Relaxed surfaces of AgAlHg2Te4 (I-42m)

Miller indices refer to the conventional cell with roughly a = 6.4 Å, c = 12.7 Å. A slab's termination, or an adsorbate's site, needn't be the most stable one. Unless it was free, the lattice is the bulk crystal's, which may come from another functional.

A (001) slab (2 Ag, 2 Al, 4 Hg and 8 Te atoms), relaxed in r2SCAN:
16
Lattice="6.4699 0 0 0 6.4699 0 0 0 27.0299" pbc="T T F"
Hg 0 3.235 8.63
Te 4.752 1.239 8.789
Te 1.718 5.231 8.789
Ag 3.235 3.235 10.197
Al 0 0 10.409
Te 1.515 1.635 11.832
Te 4.955 4.835 11.832
Hg 3.235 0 13.36
Hg 0 3.235 13.67
Te 4.75 1.6 15.198
Te 1.72 4.87 15.198
Al 3.235 3.235 16.621
Ag 0 0 16.833
Te 1.517 1.996 18.241
Te 4.953 4.474 18.241
Hg 3.235 0 18.4

A (001) slab (2 Ag, 2 Al, 4 Hg and 8 Te atoms), relaxed in r2SCAN with the first 8 atoms held:
16
Lattice="6.4699 0 0 0 6.4699 0 0 0 25.558" pbc="T T F"
Hg 3.235 0 10.357
Hg 0 3.235 10.357
Te 4.921 1.549 12.043
Te 1.549 4.921 12.043
Al 0 0 13.515
Ag 3.235 3.235 13.515
Te 1.549 1.549 14.987
Te 4.921 4.921 14.987
Al 3.235 3.235 6.613
Ag 0 0 8.215
Te 1.831 1.831 8.646
Te 4.639 4.639 8.646
Hg 3.235 0 16.703
Hg 0 3.235 16.703
Te 4.221 2.249 18.294
Te 2.249 4.221 18.294

A (101) slab (6 Ag, 6 Al, 12 Hg and 24 Te atoms), relaxed in r2SCAN:
48
Lattice="6.4699 0 0 0 14.1906 0 0 0 31.6749" pbc="T T F"
Te 1.224 5.14 7.798
Te 4.498 11.88 7.876
Ag 6.463 13.533 8.439
Hg 3.19 4.067 9.164
Te 4.841 7.576 9.223
Te 2.045 0.746 9.315
Hg 6.099 10.065 9.287
Al 0.057 5.715 10.036
Al 3.253 12.714 10.025
Te 5.153 3.575 10.9
Te 1.758 10.701 10.919
Hg 0.173 0.952 11.381
Hg 3.341 8.332 11.458
Te 1.568 6.248 12.139
Te 4.768 13.235 12.157
Ag 3.269 4.14 12.896
Ag 0.02 11.205 13.07
Te 1.505 2.099 13.706
Te 4.786 9.13 13.803
Hg 6.467 6.914 14.406
Hg 3.229 14.182 14.395
Te 4.9 4.669 15.132
Te 1.751 11.826 15.161
Al 0.009 2.671 15.823
Al 3.244 9.766 15.852
Te 4.986 0.611 16.514
Te 1.665 7.767 16.543
Hg 3.232 5.522 17.269
Hg 6.464 12.445 17.28
Te 1.551 3.306 17.872
Te 4.74 10.337 17.969
Ag 3.255 1.232 18.605
Ag 0.034 8.297 18.779
Te 4.803 6.189 19.536
Te 1.533 13.393 19.518
Hg 0.107 4.104 20.217
Hg 3.408 11.484 20.294
Te 4.993 1.736 20.755
Te 1.918 8.861 20.775
Al 3.292 6.722 21.639
Al 0.018 13.913 21.649
Hg 2.864 2.371 22.388
Te 5.279 11.691 22.36
Te 1.606 4.861 22.452
Hg 6.425 8.37 22.511
Ag 3.228 13.094 23.236
Te 1.263 0.556 23.799
Te 4.458 7.296 23.877

A (110) slab (3 Ag, 3 Al, 6 Hg and 12 Te atoms), relaxed in r2SCAN with the first 8 atoms held:
24
Lattice="7.798 0 0 -2.43 7.4097 0 0 0 25.9341" pbc="T T F"
Te 3.876 2.841 11.775
Hg 3.899 0 11.872
Hg -1.215 3.705 11.872
Te -1.238 6.546 11.969
Al 0 0 14.159
Te 0.093 2.638 14.159
Ag 2.684 3.705 14.159
Te 2.891 6.499 14.159
Te -1.336 6.617 6.835
Te 3.829 2.876 7.379
Hg 3.409 0.104 7.922
Hg 6.331 4.138 7.922
Ag -2.231 7.266 9.393
Te 0.218 2.718 9.614
Al 2.679 3.708 9.57
Te 2.854 6.356 9.614
Te -1.195 6.515 16.301
Te 3.939 2.796 16.503
Hg -1.106 3.66 16.557
Hg 1.546 7.321 16.557
Al 2.322 3.967 18.133
Ag 7.393 0.294 18.163
Te 0.144 2.892 18.963
Te 2.665 6.372 18.963
